Relaxed structures: AlAs0.4375P0.5625/In0.375Ga0.625P on In0.1875Ga0.8125As(001)

Each layer is strained to the substrate's lattice, and an alloy is one quasirandom cell.

Bulk AlAs0.4375P0.5625, strained in its (001) plane (16 Al, 7 As and 9 P atoms), relaxed in r2SCAN+rVV10:
32
Lattice="8.1077 0 0 0 8.1077 0 0 0 10.7188" pbc="T T T"
Al 4.064 4.103 0.708
Al 4.102 8.059 0.674
Al 8.058 8.105 0.718
Al 8.1 4.057 0.752
P 2.042 4.069 2.034
P 6.067 4.068 2.034
As 2.041 8.094 2.036
P 6.065 8.093 2.039
Al 6.033 2.03 3.308
Al 2.077 2.07 3.361
Al 2.03 6.04 3.405
Al 6.077 6.077 3.351
P 4.077 2.034 4.679
As 8.088 2.033 4.677
P 4.075 6.073 4.677
P 8.086 6.073 4.674
Al 4.106 4.057 5.981
Al 8.055 4.103 6.025
Al 4.099 8.104 5.971
Al 8.062 8.058 6.014
As 2.041 4.069 7.341
P 6.066 4.068 7.347
As 2.041 8.093 7.34
P 6.066 8.093 7.345
Al 6.077 2.032 8.629
Al 2.029 2.026 8.708
Al 6.032 6.074 8.674
Al 2.077 6.081 8.753
As 4.076 2.034 10.065
As 8.084 2.035 10.061
P 4.077 6.073 10.062
As 8.086 6.073 10.058

Bulk In0.375Ga0.625P, strained in its (001) plane (In0.375Ga0.625P), relaxed in r2SCAN+rVV10:
{"group": "Pm", "cell": {"a": 8.108, "b": 8.108, "c": 10.957, "beta": 90.0}, "sites": [["Ga", "1a", 0.505, 0, 0.0564], ["Ga", "1b", 0.5044, 0.5, 0.5677], ["Ga", "1b", 0.5045, 0.5, 0.0576], ["Ga", "1b", 0.9952, 0.5, 0.0589], ["Ga", "2c", 0.2546, 0.2541, 0.8179], ["Ga", "2c", 0.7449, 0.2543, 0.3065], ["Ga", "2c", 0.7466, 0.2541, 0.817], ["In", "1a", 0.5047, 0, 0.5668], ["In", "1a", 0.994, 0, 0.5671], ["In", "1a", 0.9965, 0, 0.0582], ["In", "1b", 0.9949, 0.5, 0.5674], ["In", "2c", 0.2542, 0.2548, 0.3076], ["P", "1a", 0.2492, 0, 0.4374], ["P", "1a", 0.2636, 0, 0.9329], ["P", "1a", 0.7375, 0, 0.9278], ["P", "1a", 0.7492, 0, 0.4211], ["P", "1b", 0.2501, 0.5, 0.9423], ["P", "1b", 0.2633, 0.5, 0.4484], ["P", "1b", 0.736, 0.5, 0.4321], ["P", "1b", 0.75, 0.5, 0.9373], ["P", "2c", 0.5022, 0.263, 0.6954], ["P", "2c", 0.5114, 0.2501, 0.1749], ["P", "2c", 0.988, 0.2636, 0.1852], ["P", "2c", 0.9991, 0.25, 0.7056]]}

A superlattice of the two layers (24 Al, 9 As, 15 Ga, 9 In and 39 P atoms), relaxed in r2SCAN:
96
Lattice="8.1077 0 0 0 8.1077 0 0 0 32.5244" pbc="T T T"
Al 0.001 4.091 0.7
Al 4.054 4.099 0.719
Al 4.093 8.056 0.658
Al 8.068 8.07 0.659
P 2.026 4.086 2.021
P 6.082 4.085 2.001
As 2.03 8.072 2.01
P 6.077 8.073 1.992
Al 6.045 2.027 3.258
Al 2.065 2.066 3.322
Al 6.081 6.077 3.332
Al 2.026 6.039 3.397
P 4.079 2.032 4.631
As 8.085 2.03 4.651
P 4.078 6.073 4.658
P 8.083 6.073 4.664
Al 4.1 -0.001 5.944
Al 4.107 4.051 5.954
Al 8.053 4.098 6.005
Al 8.06 8.058 5.994
As 2.042 4.066 7.323
P 6.064 4.065 7.328
As 2.04 8.092 7.317
P 6.066 8.092 7.322
Al 6.078 2.028 8.608
Al 2.028 2.022 8.689
Al 2.076 6.082 8.736
Al 6.034 6.076 8.656
As 4.078 2.023 10.037
As 8.082 2.03 10.045
P 4.08 6.08 10.046
As 8.084 6.074 10.056
Al 8.052 0.003 11.438
Al 4.068 4.093 11.387
Al 4.107 8.063 11.39
Al 8.094 4.047 11.462
P 2.061 4.053 12.712
P 6.047 4.052 12.737
As 2.042 8.106 12.751
P 6.063 8.103 12.774
Al 6.009 2.042 14.061
Al 2.1 2.084 14.082
Al 2.044 6.02 14.07
Al 6.063 6.059 14.051
P 8.103 5.987 15.297
As 8.103 2.121 15.37
P 4.058 6.073 15.37
P 4.059 2.031 15.461
Ga 4.062 4.102 16.735
Ga 4.053 8.054 16.742
Ga 8.098 4.137 16.762
In 0.004 8.033 16.797
P 2.036 4.161 18.041
P 6.07 4.16 18.055
P 2.154 8 18.161
P 5.956 8 18.157
In 2.069 2.065 19.493
In 6.039 2.06 19.497
Ga 2.075 6.04 19.505
Ga 6.034 6.044 19.508
P 0.001 6.077 20.755
P 0.001 2.02 20.921
P 4.053 5.969 20.895
P 4.053 2.135 21.048
In 0 4.09 22.353
Ga 4.054 4.085 22.371
In 0.001 8.062 22.359
In 4.054 8.073 22.369
P 2.133 4.071 23.77
P 5.975 4.071 23.771
P 2.026 8.103 23.887
P 6.082 8.103 23.887
Ga 2.062 2.068 25.122
Ga 6.046 2.069 25.124
Ga 2.063 6.053 25.11
Ga 6.046 6.052 25.112
P 0.001 5.973 26.327
P 0.001 2.147 26.379
P 4.053 6.082 26.445
P 4.053 2.032 26.498
In 0 8.085 27.736
Ga 0.003 4.095 27.752
Ga 4.05 4.093 27.774
Ga 4.054 8.073 27.787
P 2.023 4.147 29.075
P 6.085 4.149 29.058
P 2.114 8.018 29.151
P 5.994 8.018 29.151
In 2.044 2.047 30.526
In 6.064 2.06 30.514
Ga 2.039 6.064 30.502
Ga 6.068 6.054 30.491
P 4.059 6.051 31.842
P 8.102 6.07 31.825
P 4.059 2.046 32.047
P 8.102 2.036 32.011
